Relaxed structures from a DFT study of Sb substituting for Si at the (112)[1-10] symmetric tilt grain boundary in C11b WSi2

They can include metastable forms and reference structures, such as a clean host or a free molecule. Learned potentials proposed many of the starting structures, and made any amorphous part.

A periodic cell (SbSi111W56), relaxed in r2SCAN with the first 20 atoms held:
168
Lattice="9.0838 0 0 4.5419 9.0292 0 0 0 28.2656" pbc="T T T"
W 1.135 0.499 0
W 5.677 0.499 0
W 5.677 5.014 0
W 10.219 5.014 0
Si 3.406 3.992 1.119
Si 7.948 3.992 1.119
Si 7.948 8.506 1.119
Si 12.49 8.506 1.119
Si 5.677 2.716 1.341
Si 10.219 2.716 1.341
Si 5.677 7.231 1.341
Si 10.219 7.231 1.341
Si 5.677 2.716 26.925
Si 10.219 2.716 26.925
Si 5.677 7.231 26.925
Si 10.219 7.231 26.925
Si 3.406 3.992 27.147
Si 7.948 3.992 27.147
Si 7.948 8.506 27.147
Si 12.49 8.506 27.147
W 3.406 1.677 2.211
W 7.948 1.677 2.211
W 3.406 6.192 2.21
W 7.948 6.192 2.21
Si 1.135 0.54 2.761
Si 5.677 0.54 2.759
Si 5.677 5.056 2.76
Si 10.219 5.055 2.759
Si 3.406 3.943 3.554
Si 7.948 3.943 3.553
Si 7.947 8.458 3.555
Si 12.49 8.458 3.555
W 5.677 2.808 4.095
W 10.219 2.806 4.095
W 5.677 7.322 4.096
W 10.219 7.322 4.094
Si 3.406 1.687 4.754
Si 7.948 1.687 4.754
Si 3.406 6.202 4.754
Si 7.948 6.202 4.754
Si 1.135 0.546 5.426
Si 5.677 0.546 5.416
Si 5.677 5.062 5.417
Si 10.219 5.062 5.414
W 3.405 3.947 6.1
W 7.948 3.947 6.1
W 7.947 8.464 6.103
W 12.491 8.464 6.103
Si 5.677 2.827 6.709
Si 10.219 2.824 6.702
Si 5.677 7.342 6.711
Si 10.218 7.344 6.711
Si 3.406 1.687 7.406
Si 7.948 1.687 7.406
Si 3.407 6.206 7.404
Si 7.946 6.206 7.404
W 1.135 0.567 8.041
W 5.677 0.571 8.021
W 5.676 5.082 8.019
W 10.218 5.085 8.018
Si 3.409 3.972 8.7
Si 7.944 3.972 8.7
Si 7.944 8.488 8.713
Si 12.492 8.488 8.713
Si 10.218 2.804 9.306
Si 5.676 2.831 9.363
Si 10.218 7.343 9.352
Si 5.677 7.355 9.355
W 3.401 1.714 10.039
W 7.952 1.714 10.039
W 3.404 6.227 10.022
W 7.949 6.226 10.022
Si 5.676 0.558 10.555
Si 5.676 5.099 10.574
Si 10.218 5.1 10.557
Si 1.135 0.578 10.697
Si 3.414 3.983 11.342
Si 7.939 3.983 11.342
Si 7.926 8.487 11.385
Si 12.51 8.487 11.385
W 5.676 2.844 11.902
W 10.218 2.904 11.871
W 5.676 7.3 11.88
W 10.218 7.343 11.905
Si 3.46 1.74 12.731
Si 7.893 1.74 12.731
Si 3.385 6.283 12.764
Si 7.967 6.283 12.764
Si 5.677 0.529 12.985
Si 5.676 5.046 13.011
Si 10.218 5.078 13.009
Si 10.218 2.404 14.132
W 3.378 3.973 14.132
W 7.974 3.973 14.132
W 8.22 8.465 14.132
W 12.217 8.464 14.132
Sb 5.677 8.863 14.133
Si 5.677 0.529 15.28
Si 5.676 5.046 15.254
Si 10.218 5.078 15.256
Si 3.46 1.74 15.534
Si 7.893 1.74 15.534
Si 3.385 6.283 15.501
Si 7.967 6.284 15.501
W 5.676 2.844 16.362
W 10.218 2.904 16.394
W 5.676 7.3 16.386
W 10.218 7.343 16.36
Si 3.414 3.983 16.924
Si 7.939 3.983 16.924
Si 7.926 8.487 16.881
Si 12.51 8.487 16.881
Si 1.135 0.578 17.568
Si 5.676 0.558 17.71
Si 5.676 5.099 17.691
Si 10.218 5.1 17.708
W 3.401 1.714 18.226
W 7.952 1.714 18.226
W 3.404 6.227 18.243
W 7.949 6.226 18.243
Si 5.676 2.83 18.902
Si 10.218 7.343 18.913
Si 5.676 7.355 18.911
Si 10.218 2.804 18.96
Si 3.409 3.972 19.565
Si 7.944 3.972 19.565
Si 7.944 8.488 19.552
Si 12.492 8.488 19.553
W 1.135 0.567 20.224
W 5.677 0.571 20.244
W 5.676 5.082 20.247
W 10.219 5.085 20.248
Si 3.406 1.687 20.859
Si 7.948 1.687 20.86
Si 3.407 6.206 20.862
Si 7.946 6.206 20.862
Si 5.677 2.827 21.557
Si 10.218 2.824 21.563
Si 5.677 7.342 21.555
Si 10.218 7.344 21.554
W 3.405 3.947 22.165
W 7.948 3.947 22.165
W 7.947 8.464 22.162
W 12.491 8.464 22.162
Si 1.135 0.546 22.839
Si 5.677 0.546 22.85
Si 5.677 5.062 22.848
Si 10.219 5.062 22.851
Si 3.406 1.687 23.511
Si 7.948 1.687 23.511
Si 3.406 6.202 23.511
Si 7.948 6.202 23.511
W 5.677 2.808 24.17
W 10.219 2.806 24.17
W 5.677 7.323 24.17
W 10.219 7.322 24.171
Si 3.406 3.943 24.712
Si 7.948 3.943 24.712
Si 7.947 8.458 24.711
Si 12.49 8.458 24.711
Si 1.135 0.54 25.504
Si 5.677 0.54 25.506
Si 5.677 5.056 25.505
Si 10.219 5.055 25.506
W 3.406 1.677 26.055
W 7.948 1.677 26.055
W 3.406 6.192 26.055
W 7.948 6.192 26.055

A periodic cell (SbSi111W56), relaxed in r2SCAN with the first 20 atoms held:
168
Lattice="9.0838 0 0 4.5419 9.0292 0 0 0 28.2656" pbc="T T T"
W 1.135 0.499 0
W 5.677 0.499 0
W 5.677 5.014 0
W 10.219 5.014 0
Si 3.406 3.992 1.119
Si 7.948 3.992 1.119
Si 7.948 8.506 1.119
Si 12.49 8.506 1.119
Si 5.677 2.716 1.341
Si 10.219 2.716 1.341
Si 5.677 7.231 1.341
Si 10.219 7.231 1.341
Si 5.677 2.716 26.925
Si 10.219 2.716 26.925
Si 5.677 7.231 26.925
Si 10.219 7.231 26.925
Si 3.406 3.992 27.147
Si 7.948 3.992 27.147
Si 7.948 8.506 27.147
Si 12.49 8.506 27.147
W 3.406 1.677 2.208
W 7.948 1.677 2.208
W 3.407 6.192 2.208
W 7.948 6.192 2.208
Si 1.136 0.539 2.755
Si 5.678 0.539 2.755
Si 5.678 5.054 2.754
Si 10.219 5.054 2.754
Si 3.407 3.942 3.549
Si 7.948 3.942 3.55
Si 7.948 8.457 3.55
Si 12.49 8.457 3.55
W 5.678 2.806 4.091
W 10.219 2.806 4.091
W 5.678 7.321 4.091
W 10.219 7.321 4.091
Si 3.407 1.686 4.747
Si 7.948 1.685 4.749
Si 3.407 6.201 4.749
Si 7.949 6.2 4.748
Si 1.135 0.545 5.411
Si 5.678 0.545 5.411
Si 5.678 5.06 5.41
Si 10.219 5.06 5.41
W 3.407 3.947 6.093
W 7.948 3.946 6.094
W 7.948 8.461 6.093
W 12.49 8.461 6.096
Si 5.678 2.826 6.702
Si 10.219 2.826 6.702
Si 5.678 7.34 6.703
Si 10.219 7.341 6.703
Si 3.407 1.687 7.391
Si 7.949 1.687 7.4
Si 3.407 6.202 7.397
Si 7.948 6.2 7.397
W 1.138 0.567 8.016
W 5.675 0.567 8.016
W 5.677 5.083 8.014
W 10.22 5.083 8.014
Si 3.407 3.969 8.681
Si 7.949 3.965 8.686
Si 7.949 8.48 8.682
Si 12.49 8.488 8.69
Si 5.685 2.83 9.349
Si 10.212 2.83 9.349
Si 5.675 7.342 9.354
Si 10.222 7.342 9.354
W 3.406 1.709 10.006
W 7.948 1.704 10.016
W 3.406 6.226 10.023
W 7.948 6.218 10.012
Si 1.14 0.571 10.564
Si 5.674 0.572 10.564
Si 5.686 5.091 10.562
Si 10.211 5.091 10.562
Si 3.407 4.023 11.303
Si 7.948 3.99 11.346
Si 7.949 8.416 11.307
Si 12.49 8.475 11.333
W 5.72 2.85 11.89
W 10.177 2.851 11.89
W 5.679 7.345 11.91
W 10.218 7.345 11.91
Si 7.949 1.827 12.795
Si 3.407 6.311 12.811
Si 7.949 6.307 12.814
Sb 3.407 1.758 12.853
Si 0.97 0.485 13.018
Si 5.844 0.486 13.017
Si 5.68 5.038 13.018
Si 10.217 5.038 13.018
W 7.948 4.02 14.14
W 12.49 8.525 14.148
W 3.406 4.08 14.206
W 7.948 8.464 14.218
Si 1.175 0.526 15.255
Si 5.638 0.526 15.254
Si 5.675 5.046 15.266
Si 10.222 5.046 15.266
Si 7.948 1.796 15.502
Si 3.407 6.326 15.512
Si 7.948 6.287 15.518
Si 3.406 1.795 15.631
W 5.675 2.841 16.367
W 10.222 2.841 16.368
W 5.679 7.356 16.367
W 10.217 7.356 16.367
Si 3.406 3.995 16.933
Si 7.948 3.975 16.916
Si 7.948 8.481 16.934
Si 12.49 8.495 16.91
Si 1.127 0.571 17.707
Si 5.686 0.572 17.707
Si 5.679 5.089 17.709
Si 10.217 5.089 17.709
W 7.948 1.712 18.245
W 7.948 6.223 18.249
W 3.406 1.711 18.263
W 3.406 6.228 18.255
Si 5.678 2.83 18.913
Si 10.219 2.83 18.913
Si 5.676 7.345 18.913
Si 10.22 7.345 18.913
Si 3.406 3.972 19.579
Si 7.948 3.969 19.574
Si 7.948 8.484 19.578
Si 12.49 8.486 19.572
W 1.136 0.57 20.254
W 5.677 0.57 20.254
W 5.678 5.084 20.253
W 10.218 5.084 20.253
Si 3.406 1.689 20.877
Si 7.948 1.689 20.867
Si 3.406 6.205 20.869
Si 7.948 6.203 20.87
Si 5.678 2.828 21.562
Si 10.219 2.828 21.562
Si 5.677 7.343 21.562
Si 10.219 7.343 21.562
W 3.406 3.949 22.174
W 7.948 3.948 22.172
W 7.948 8.463 22.174
W 12.49 8.463 22.172
Si 1.135 0.547 22.855
Si 5.678 0.547 22.855
Si 5.677 5.062 22.855
Si 10.219 5.062 22.855
Si 3.407 1.688 23.518
Si 7.948 1.688 23.516
Si 3.407 6.202 23.517
Si 7.948 6.202 23.517
W 5.678 2.808 24.176
W 10.219 2.807 24.176
W 5.678 7.322 24.176
W 10.219 7.322 24.176
Si 3.406 3.944 24.716
Si 7.948 3.943 24.716
Si 7.948 8.458 24.716
Si 12.49 8.458 24.715
Si 1.136 0.54 25.51
Si 5.678 0.54 25.51
Si 5.678 5.055 25.51
Si 10.219 5.055 25.51
W 3.406 1.678 26.06
W 7.948 1.678 26.059
W 3.407 6.192 26.059
W 7.948 6.192 26.059

A periodic cell (SbSi111W56), relaxed in r2SCAN with the first 20 atoms held:
168
Lattice="9.0838 0 0 4.5419 9.0292 0 0 0 28.2656" pbc="T T T"
W 1.135 0.499 0
W 5.677 0.499 0
W 5.677 5.014 0
W 10.219 5.014 0
Si 3.406 3.992 1.119
Si 7.948 3.992 1.119
Si 7.948 8.506 1.119
Si 12.49 8.506 1.119
Si 5.677 2.716 1.341
Si 10.219 2.716 1.341
Si 5.677 7.231 1.341
Si 10.219 7.231 1.341
Si 5.677 2.716 26.925
Si 10.219 2.716 26.925
Si 5.677 7.231 26.925
Si 10.219 7.231 26.925
Si 3.406 3.992 27.147
Si 7.948 3.992 27.147
Si 7.948 8.506 27.147
Si 12.49 8.506 27.147
W 3.406 1.677 2.209
W 7.948 1.677 2.209
W 3.406 6.192 2.208
W 7.948 6.192 2.21
Si 1.135 0.54 2.756
Si 5.677 0.54 2.756
Si 5.677 5.054 2.755
Si 10.219 5.054 2.755
Si 3.406 3.942 3.545
Si 7.948 3.942 3.551
Si 7.948 8.456 3.55
Si 12.49 8.458 3.551
W 5.677 2.807 4.093
W 10.219 2.807 4.093
W 5.677 7.321 4.094
W 10.219 7.321 4.094
Si 3.406 1.685 4.748
Si 3.406 6.202 4.747
Si 7.948 6.2 4.75
Si 7.948 1.686 4.75
Si 1.134 0.546 5.413
Si 5.678 0.546 5.413
Si 5.677 5.06 5.411
Si 10.218 5.06 5.411
W 3.406 3.948 6.087
W 7.948 3.947 6.099
W 7.948 8.46 6.097
W 12.489 8.463 6.094
Si 5.68 2.825 6.705
Si 10.215 2.825 6.705
Si 5.677 7.342 6.705
Si 10.218 7.342 6.705
Si 3.406 1.677 7.394
Si 7.947 1.687 7.405
Si 3.406 6.214 7.398
Si 7.947 6.202 7.398
W 1.137 0.57 8.02
W 5.675 0.57 8.02
W 5.677 5.081 8.022
W 10.218 5.081 8.022
Si 3.405 3.959 8.618
Si 7.947 3.964 8.691
Si 7.947 8.474 8.691
Si 12.489 8.496 8.692
Si 5.684 2.82 9.366
Si 10.21 2.82 9.366
Si 5.667 7.356 9.357
Si 10.227 7.356 9.357
W 3.405 1.666 10.007
W 7.947 1.705 10.03
W 7.947 6.233 10.019
W 3.405 6.269 9.99
Si 1.132 0.565 10.578
Si 5.679 0.565 10.578
Si 5.759 5.12 10.557
Si 10.136 5.121 10.557
Sb 3.405 4.002 11.395
Si 7.947 3.963 11.363
Si 7.947 8.48 11.366
Si 12.489 8.484 11.36
W 5.73 2.81 11.937
W 10.164 2.81 11.937
W 5.673 7.344 11.92
W 10.221 7.344 11.92
Si 7.947 1.783 12.824
Si 7.947 6.322 12.811
Si 3.406 1.734 12.898
Si 3.406 6.37 12.892
Si 1.118 0.506 13.029
Si 5.692 0.506 13.029
Si 5.735 5.038 13.037
Si 10.16 5.038 13.037
W 7.947 4.016 14.143
W 3.405 4.015 14.208
W 7.947 8.522 14.154
W 12.489 8.544 14.162
Si 1.137 0.529 15.272
Si 5.676 0.529 15.272
Si 5.665 5.043 15.273
Si 10.231 5.043 15.273
Si 3.406 1.791 15.53
Si 7.948 1.805 15.505
Si 3.406 6.317 15.523
Si 7.948 6.306 15.506
W 5.675 2.841 16.368
W 10.22 2.841 16.368
W 5.677 7.356 16.366
W 10.219 7.356 16.366
Si 3.406 3.977 16.935
Si 7.948 3.978 16.915
Si 7.948 8.488 16.92
Si 12.489 8.495 16.921
Si 1.134 0.573 17.711
Si 5.678 0.573 17.711
Si 5.679 5.089 17.711
Si 10.216 5.089 17.711
W 3.406 1.71 18.249
W 7.948 1.712 18.249
W 7.948 6.225 18.247
W 3.406 6.227 18.252
Si 5.678 2.83 18.913
Si 10.218 2.83 18.913
Si 5.677 7.345 18.912
Si 10.219 7.345 18.912
Si 3.406 3.971 19.577
Si 7.948 3.971 19.573
Si 7.948 8.484 19.574
Si 12.49 8.486 19.575
W 1.136 0.57 20.253
W 5.676 0.57 20.253
W 5.677 5.084 20.253
W 10.219 5.084 20.253
Si 3.406 1.689 20.869
Si 7.948 1.69 20.867
Si 3.406 6.205 20.869
Si 7.948 6.204 20.868
Si 5.677 2.828 21.561
Si 10.219 2.828 21.561
Si 5.677 7.343 21.561
Si 10.219 7.343 21.561
W 3.406 3.949 22.172
W 7.948 3.949 22.172
W 7.948 8.463 22.172
W 12.49 8.463 22.172
Si 1.135 0.547 22.855
Si 5.677 0.547 22.855
Si 5.677 5.062 22.855
Si 10.219 5.062 22.855
Si 3.406 1.688 23.516
Si 7.948 1.688 23.516
Si 3.406 6.202 23.516
Si 7.948 6.202 23.516
W 5.677 2.808 24.176
W 10.219 2.808 24.176
W 5.677 7.322 24.176
W 10.219 7.322 24.176
Si 3.406 3.944 24.716
Si 7.948 3.944 24.715
Si 7.948 8.458 24.715
Si 12.49 8.458 24.715
Si 1.135 0.541 25.509
Si 5.677 0.54 25.509
Si 5.677 5.055 25.509
Si 10.219 5.055 25.509
W 3.406 1.678 26.059
W 7.948 1.678 26.059
W 3.406 6.192 26.059
W 7.948 6.192 26.059

A periodic cell (SbSi111W56), relaxed in r2SCAN with the first 20 atoms held:
168
Lattice="9.0838 0 0 4.5419 9.0292 0 0 0 28.2656" pbc="T T T"
W 1.135 0.499 0
W 5.677 0.499 0
W 5.677 5.014 0
W 10.219 5.014 0
Si 3.406 3.992 1.119
Si 7.948 3.992 1.119
Si 7.948 8.506 1.119
Si 12.49 8.506 1.119
Si 5.677 2.716 1.341
Si 10.219 2.716 1.341
Si 5.677 7.231 1.341
Si 10.219 7.231 1.341
Si 5.677 2.716 26.925
Si 10.219 2.716 26.925
Si 5.677 7.231 26.925
Si 10.219 7.231 26.925
Si 3.406 3.992 27.147
Si 7.948 3.992 27.147
Si 7.948 8.506 27.147
Si 12.49 8.506 27.147
W 3.407 1.677 2.208
W 7.947 1.677 2.208
W 3.407 6.192 2.209
W 7.948 6.192 2.209
Si 1.135 0.539 2.748
Si 5.677 0.539 2.755
Si 5.677 5.053 2.752
Si 10.219 5.055 2.754
Si 7.949 8.457 3.55
Si 12.489 8.457 3.55
Si 3.406 3.943 3.551
Si 7.948 3.943 3.551
W 5.677 2.806 4.093
W 10.219 2.808 4.087
W 5.677 7.321 4.089
W 10.219 7.322 4.093
Si 3.406 1.687 4.748
Si 7.947 1.687 4.748
Si 3.405 6.201 4.75
Si 7.948 6.201 4.749
Si 1.135 0.547 5.392
Si 5.677 0.545 5.413
Si 5.677 5.058 5.409
Si 10.219 5.062 5.412
W 3.406 3.95 6.098
W 7.947 3.95 6.098
W 7.949 8.461 6.096
W 12.488 8.461 6.096
Si 5.677 2.821 6.701
Si 10.218 2.83 6.694
Si 5.677 7.337 6.689
Si 10.218 7.345 6.706
Si 3.409 1.692 7.398
Si 7.944 1.692 7.398
Si 3.402 6.202 7.401
Si 7.951 6.202 7.401
W 1.135 0.569 7.96
W 5.677 0.567 8.022
W 5.676 5.074 8.014
W 10.218 5.09 8.026
Si 3.414 3.976 8.698
Si 7.939 3.976 8.698
Si 7.962 8.48 8.688
Si 12.475 8.48 8.688
Si 10.218 2.902 9.342
Si 5.676 7.25 9.312
Si 5.676 2.841 9.36
Si 10.218 7.342 9.37
W 3.446 1.734 10.02
W 7.906 1.734 10.02
W 3.407 6.224 10.037
W 7.946 6.224 10.037
Sb 1.134 0.542 10.596
Si 5.676 0.577 10.576
Si 5.676 5.073 10.587
Si 10.218 5.099 10.593
Si 3.408 3.979 11.378
Si 7.944 3.979 11.378
Si 8.022 8.45 11.409
Si 12.414 8.45 11.409
W 5.676 2.833 11.92
W 10.218 7.341 11.934
W 10.218 2.877 11.952
W 5.676 7.304 11.961
Si 3.408 1.802 12.816
Si 7.945 1.802 12.816
Si 3.413 6.296 12.824
Si 7.94 6.296 12.824
Si 5.677 0.525 13.033
Si 5.677 5.013 13.039
Si 10.218 5.053 13.043
Si 1.135 0.496 13.156
W 7.952 8.528 14.145
W 12.485 8.528 14.145
W 3.404 4.016 14.15
W 7.949 4.016 14.15
Si 1.135 0.536 15.348
Si 5.677 0.526 15.271
Si 5.677 5.041 15.276
Si 10.219 5.039 15.277
Si 3.412 1.8 15.499
Si 7.942 1.8 15.499
Si 3.405 6.312 15.5
Si 7.949 6.312 15.5
W 5.677 2.839 16.365
W 10.219 2.841 16.374
W 5.677 7.35 16.373
W 10.219 7.354 16.364
Si 3.406 3.976 16.918
Si 7.948 3.976 16.918
Si 7.949 8.488 16.921
Si 12.489 8.488 16.922
Si 1.135 0.571 17.742
Si 5.677 0.573 17.71
Si 5.677 5.085 17.713
Si 10.219 5.09 17.713
W 3.407 1.71 18.25
W 3.406 6.224 18.249
W 7.948 6.224 18.249
W 7.947 1.709 18.25
Si 5.677 2.829 18.913
Si 10.219 2.833 18.917
Si 5.677 7.34 18.918
Si 10.219 7.344 18.912
Si 3.406 3.97 19.575
Si 7.948 3.97 19.574
Si 7.949 8.484 19.576
Si 12.489 8.484 19.576
W 1.135 0.569 20.261
W 5.677 0.568 20.254
W 5.677 5.083 20.254
W 10.219 5.083 20.255
Si 3.407 1.689 20.869
Si 7.947 1.689 20.869
Si 3.406 6.203 20.869
Si 7.948 6.203 20.869
Si 5.677 2.827 21.562
Si 10.219 2.828 21.564
Si 5.677 7.341 21.564
Si 10.219 7.342 21.562
W 3.406 3.948 22.172
W 7.948 3.948 22.172
W 7.948 8.462 22.173
W 12.49 8.462 22.173
Si 1.135 0.546 22.859
Si 5.677 0.546 22.856
Si 5.677 5.061 22.856
Si 10.219 5.061 22.856
Si 3.406 1.687 23.517
Si 7.948 1.687 23.517
Si 3.406 6.202 23.517
Si 7.948 6.202 23.517
W 5.677 2.807 24.176
W 10.219 2.807 24.177
W 5.677 7.321 24.177
W 10.219 7.322 24.176
Si 3.406 3.943 24.716
Si 7.948 3.943 24.716
Si 7.948 8.458 24.716
Si 12.49 8.458 24.716
Si 1.135 0.54 25.511
Si 5.677 0.54 25.51
Si 5.677 5.055 25.51
Si 10.219 5.055 25.51
W 3.406 1.678 26.059
W 7.948 1.678 26.059
W 3.407 6.192 26.059
W 7.948 6.192 26.059

A periodic cell (SbSi111W56), relaxed in r2SCAN with the first 20 atoms held:
168
Lattice="9.0838 0 0 4.5419 9.0292 0 0 0 28.2656" pbc="T T T"
W 1.135 0.499 0
W 5.677 0.499 0
W 5.677 5.014 0
W 10.219 5.014 0
Si 3.406 3.992 1.119
Si 7.948 3.992 1.119
Si 7.948 8.506 1.119
Si 12.49 8.506 1.119
Si 5.677 2.716 1.341
Si 10.219 2.716 1.341
Si 5.677 7.231 1.341
Si 10.219 7.231 1.341
Si 5.677 2.716 26.925
Si 10.219 2.716 26.925
Si 5.677 7.231 26.925
Si 10.219 7.231 26.925
Si 3.406 3.992 27.147
Si 7.948 3.992 27.147
Si 7.948 8.506 27.147
Si 12.49 8.506 27.147
W 3.406 1.678 2.212
W 7.948 1.677 2.212
W 3.406 6.192 2.211
W 7.949 6.192 2.211
Si 1.135 0.541 2.761
Si 5.677 0.54 2.759
Si 5.677 5.055 2.759
Si 10.219 5.055 2.76
Si 3.406 3.943 3.554
Si 7.948 3.942 3.554
Si 7.948 8.458 3.555
Si 12.49 8.458 3.555
W 5.677 2.808 4.095
W 10.219 2.807 4.099
W 5.677 7.322 4.094
W 10.219 7.322 4.097
Si 3.406 1.687 4.756
Si 7.948 1.687 4.756
Si 3.405 6.201 4.754
Si 7.949 6.201 4.754
Si 1.135 0.548 5.424
Si 5.677 0.546 5.417
Si 5.677 5.061 5.416
Si 10.219 5.06 5.419
W 3.405 3.946 6.103
W 7.948 3.946 6.103
W 7.946 8.465 6.102
W 12.491 8.464 6.102
Si 5.677 2.824 6.705
Si 10.218 2.828 6.718
Si 5.676 7.344 6.7
Si 10.218 7.342 6.713
Si 3.404 1.688 7.408
Si 7.949 1.687 7.408
Si 3.403 6.205 7.403
Si 7.95 6.205 7.403
W 1.135 0.573 8.048
W 5.676 0.569 8.022
W 5.676 5.08 8.015
W 10.218 5.083 8.023
Si 3.404 3.97 8.703
Si 7.949 3.97 8.704
Si 7.948 8.49 8.712
Si 12.488 8.49 8.712
Si 5.676 7.339 9.283
Si 5.676 2.829 9.357
Si 10.218 2.816 9.383
Si 10.218 7.343 9.362
W 3.404 1.712 10.044
W 7.948 1.712 10.044
W 3.402 6.231 10.02
W 7.951 6.23 10.02
Si 5.676 0.563 10.561
Si 5.676 5.095 10.572
Si 10.218 5.085 10.569
Si 1.134 0.578 10.684
Si 3.4 3.983 11.352
Si 7.952 3.983 11.353
Si 7.922 8.506 11.382
Si 12.514 8.506 11.383
W 5.676 7.27 11.844
W 5.676 2.841 11.89
W 10.218 2.868 11.944
W 10.218 7.352 11.912
Si 3.473 1.794 12.728
Si 7.879 1.794 12.728
Si 3.352 6.287 12.741
Si 8 6.287 12.741
Si 5.676 0.533 12.997
Si 5.676 5.019 13.005
Si 10.218 5.049 13.018
Sb 1.135 1.169 14.133
W 3.416 4.026 14.132
W 7.936 4.026 14.132
Si 5.676 7.594 14.133
W 8.056 8.507 14.132
W 12.38 8.507 14.132
Si 10.218 5.049 15.248
Si 5.677 0.533 15.268
Si 5.676 5.019 15.26
Si 3.473 1.794 15.537
Si 7.88 1.794 15.537
Si 3.353 6.287 15.524
Si 8 6.287 15.524
W 10.218 2.869 16.321
W 5.676 2.841 16.375
W 5.677 7.27 16.422
W 10.218 7.353 16.352
Si 3.4 3.983 16.913
Si 7.952 3.983 16.913
Si 7.922 8.506 16.883
Si 12.514 8.506 16.883
Si 1.135 0.578 17.581
Si 5.676 0.563 17.704
Si 5.676 5.095 17.693
Si 10.218 5.085 17.697
W 3.404 1.712 18.221
W 7.949 1.712 18.221
W 3.402 6.231 18.245
W 7.951 6.23 18.245
Si 5.676 2.829 18.909
Si 10.218 2.816 18.883
Si 10.218 7.343 18.903
Si 5.677 7.339 18.982
Si 3.404 3.971 19.562
Si 7.949 3.971 19.562
Si 7.949 8.49 19.553
Si 12.488 8.49 19.553
W 1.135 0.573 20.218
W 5.677 0.569 20.244
W 10.218 5.083 20.242
W 5.677 5.08 20.251
Si 3.404 1.688 20.858
Si 7.949 1.688 20.858
Si 3.403 6.205 20.863
Si 7.95 6.205 20.863
Si 10.219 2.828 21.547
Si 5.677 2.824 21.56
Si 5.677 7.345 21.565
Si 10.219 7.343 21.552
W 3.405 3.947 22.163
W 7.948 3.947 22.163
W 7.946 8.465 22.163
W 12.491 8.465 22.163
Si 1.135 0.548 22.841
Si 5.677 0.546 22.849
Si 5.677 5.061 22.849
Si 10.219 5.06 22.847
Si 3.406 1.687 23.509
Si 7.948 1.687 23.509
Si 3.405 6.201 23.512
Si 7.949 6.202 23.512
W 5.677 2.808 24.171
W 10.219 2.807 24.166
W 5.677 7.322 24.171
W 10.219 7.322 24.169
Si 3.406 3.942 24.712
Si 7.948 3.942 24.712
Si 7.948 8.458 24.711
Si 12.49 8.458 24.711
Si 1.135 0.541 25.504
Si 5.677 0.54 25.506
Si 5.677 5.055 25.506
Si 10.219 5.055 25.505
W 3.406 1.678 26.054
W 7.949 1.678 26.054
W 3.406 6.192 26.055
W 7.949 6.192 26.055
